Relaxed surfaces of HgCd2F6 (Immm)

Miller indices refer to the conventional cell with roughly a = 3.8 Å, b = 11.5 Å, c = 5.4 Å. A slab's termination, or an adsorbate's site, needn't be the most stable one. Unless it was free, the lattice is the bulk crystal's, which may come from another functional.

A (101) slab (8 Cd, 24 F and 4 Hg atoms), relaxed in r2SCAN+rVV10:
36
Lattice="6.6376 0 0 -3.3117 5.7523 0 0 0 25.363" pbc="T T F"
F 3.371 1.904 7.207
F -0.032 3.872 7.207
F 3.303 5.713 7.207
Hg 1.102 1.905 7.918
Cd 4.417 0 8.015
Cd -2.204 3.828 8.015
F 2.224 3.846 8.727
F 5.509 1.909 8.783
F -1.095 5.727 8.783
F 4.399 0.023 10.324
F -2.175 3.824 10.324
F 1.087 1.88 10.362
Cd 5.529 1.913 11.118
Hg 2.206 3.815 11.116
Cd -1.101 5.746 11.118
F 0.008 0.015 11.868
F 3.34 1.872 11.913
F -0.044 3.829 11.913
F 5.501 1.939 13.45
F -1.064 5.734 13.45
F 2.195 3.796 13.495
Cd 3.312 1.898 14.245
Cd -0.008 3.818 14.245
Hg 3.324 5.749 14.247
F 1.116 1.931 15.001
F 4.442 3.788 15.039
F 1.066 5.74 15.039
F 3.332 1.902 16.58
F -0.014 3.837 16.58
F 3.305 5.717 16.636
Cd 4.424 3.811 17.348
Cd 1.096 5.736 17.348
Hg 1.102 1.906 17.445
F 5.47 1.907 18.156
F 2.226 3.85 18.156
F -1.076 5.692 18.156

A (031) slab (8 Cd, 24 F and 4 Hg atoms), relaxed in r2SCAN+rVV10:
36
Lattice="3.8315 0 0 1.9157 9.9663 0 0 0 25.3883" pbc="T T F"
F 3.831 0.005 7.248
F 1.916 3.255 7.194
F 3.831 6.728 7.217
Hg 3.831 4.435 7.942
Cd 1.916 1.097 8.032
Cd 1.916 7.779 8.004
F 3.831 2.194 8.801
F 1.916 5.554 8.755
F 3.831 8.883 8.771
F 1.916 1.157 10.348
F 1.916 7.696 10.312
F 3.831 4.457 10.383
Cd 3.831 2.241 11.118
Cd 1.916 5.537 11.127
Hg 3.831 8.864 11.145
F 3.831 0.047 11.939
F 1.916 3.336 11.862
F 3.831 6.627 11.935
F 3.831 2.198 13.449
F 1.916 5.584 13.453
F 3.831 8.875 13.527
Hg 1.916 3.347 14.244
Cd 3.831 0.003 14.27
Cd 3.831 6.674 14.261
F 1.916 1.087 15.04
F 1.916 7.754 15.005
F 3.831 4.515 15.076
F 3.831 0.051 16.587
F 1.916 3.328 16.617
F 3.831 6.657 16.633
Cd 1.916 1.147 17.356
Cd 3.831 4.432 17.384
Hg 1.916 7.776 17.446
F 3.831 2.24 18.14
F 1.916 5.483 18.171
F 3.831 8.957 18.195

A (051) slab (10 Cd, 30 F and 5 Hg atoms), relaxed in r2SCAN+rVV10 with the first 17 atoms held:
45
Lattice="3.8315 0 0 1.9157 14.738 0 0 0 25.2931" pbc="T T F"
F 3.831 3.448 10.659
F 1.916 9.228 10.989
Hg 1.916 4.74 11.206
F 1.916 0.252 11.423
F 3.831 6.032 11.753
Cd 3.831 1.489 11.922
F 1.916 11.77 12.066
F 1.916 2.709 12.463
Cd 3.831 12.99 12.607
F 3.831 8.447 12.776
F 1.916 14.227 13.106
Hg 1.916 9.739 13.323
F 1.916 5.251 13.54
F 3.831 11.031 13.87
Cd 3.831 6.488 14.039
F 3.831 2.031 14.182
F 1.916 7.708 14.58
F 3.831 4.781 7.165
F 1.916 1.683 7.804
Cd 1.916 6.015 7.835
F 3.831 7.211 8.113
Cd 3.831 2.869 8.391
F 1.916 13.132 8.526
F 1.916 4.09 8.926
Hg 3.831 14.422 9.049
F 3.831 10.078 9.278
F 3.831 0.973 9.629
Cd 1.916 11.236 9.822
F 1.916 6.793 9.957
Cd 3.831 8.05 10.392
F 3.831 12.479 10.357
Cd 1.916 3.215 14.783
F 3.831 13.445 14.9
F 3.831 4.475 15.219
Hg 1.916 14.733 15.475
F 1.916 10.295 15.636
F 1.916 1.228 15.975
Cd 3.831 11.523 16.149
F 3.831 7.173 16.255
F 1.916 12.707 16.723
Cd 1.916 8.38 16.817
F 1.916 4.005 17.134
F 3.831 9.591 17.388
Hg 3.831 5.212 17.474
F 1.916 6.502 18.106

A (010) slab (12 Cd, 36 F and 6 Hg atoms), relaxed in r2SCAN+rVV10:
54
Lattice="3.8315 0 0 0 10.8573 0 0 0 31.6188" pbc="T T F"
F 1.916 4.057 7.281
F 1.916 6.764 7.258
Hg 0 5.41 7.407
F 0 1.482 9.02
F 0 9.36 8.993
Cd 1.916 2.72 9.189
Cd 1.916 8.119 9.151
F 0 4.059 9.285
F 0 6.779 9.262
Cd 0 10.847 10.809
F 1.916 1.305 10.948
F 1.916 9.536 10.906
F 1.916 4.085 11.086
Cd 0 5.422 11.145
F 1.916 6.756 11.05
F 0 9.565 12.84
F 0 1.302 12.88
Hg 1.916 8.176 12.923
Hg 1.916 2.677 12.976
F 0 4.097 13.023
F 0 6.755 12.991
Cd 0 0.003 14.802
F 1.916 9.536 14.825
F 1.916 1.326 14.897
Cd 0 5.424 14.91
F 1.916 6.758 14.886
F 1.916 4.083 14.957
F 0 1.388 16.722
F 0 6.813 16.733
Cd 1.916 8.148 16.709
F 0 9.488 16.662
Cd 1.916 2.711 16.816
F 0 4.036 16.794
Hg 0 0.037 18.643
F 1.916 6.817 18.628
F 1.916 9.475 18.596
F 1.916 1.412 18.739
Hg 0 5.396 18.696
F 1.916 4.006 18.779
Cd 1.916 8.15 20.474
F 0 9.487 20.533
F 0 6.816 20.569
F 0 1.409 20.671
F 0 4.035 20.712
Cd 1.916 2.724 20.809
F 1.916 9.513 22.334
F 1.916 6.793 22.357
Cd 0 10.851 22.43
Cd 0 5.452 22.468
F 1.916 1.232 22.599
F 1.916 4.212 22.626
Hg 1.916 8.162 24.212
F 0 9.515 24.338
F 0 6.808 24.361

A (101) slab (12 Cd, 36 F and 6 Hg atoms), relaxed in r2SCAN+rVV10 with the first 18 atoms held:
54
Lattice="6.6376 0 0 -3.3117 5.7523 0 0 0 31.6237" pbc="T T F"
F 5.506 1.938 13.451
F 2.191 3.789 13.491
F -1.068 5.739 13.451
Cd 3.323 1.897 14.247
Cd -0.013 3.826 14.247
Hg 3.318 5.738 14.247
F 1.119 1.935 15.003
F 4.441 3.786 15.043
F 1.065 5.738 15.043
F 3.35 1.899 16.581
F -0.026 3.851 16.581
F 3.297 5.702 16.621
Hg 1.098 1.898 17.377
Cd 4.429 3.81 17.377
Cd 1.092 5.739 17.377
F 2.224 3.847 18.133
F 5.483 1.898 18.173
F -1.091 5.698 18.173
F 3.371 1.904 7.207
F -0.032 3.872 7.207
F 3.303 5.713 7.207
Hg 1.102 1.905 7.918
Cd 4.417 0 8.015
Cd -2.204 3.828 8.015
F 2.224 3.846 8.727
F 5.509 1.909 8.783
F -1.095 5.727 8.783
F 4.399 0.023 10.324
F -2.175 3.824 10.324
F 1.087 1.88 10.362
Cd 5.529 1.913 11.118
Hg 2.206 3.815 11.116
Cd -1.101 5.746 11.118
F 0.008 0.015 11.868
F 3.34 1.872 11.913
F -0.044 3.829 11.913
F 4.387 0.012 19.71
F -2.179 3.807 19.71
F 1.081 1.869 19.756
Cd 5.516 1.891 20.506
Hg 2.21 3.822 20.507
Cd -1.114 5.724 20.506
F 0.002 0.004 21.262
F 3.328 1.861 21.299
F -0.048 3.813 21.299
F 5.51 1.91 22.841
F -1.094 5.728 22.841
F 2.191 3.79 22.896
Cd 3.31 1.884 23.609
Cd -0.019 3.809 23.609
Hg 3.314 5.731 23.706
F 1.112 1.923 24.417
F 4.447 3.765 24.417
F 1.044 5.732 24.417
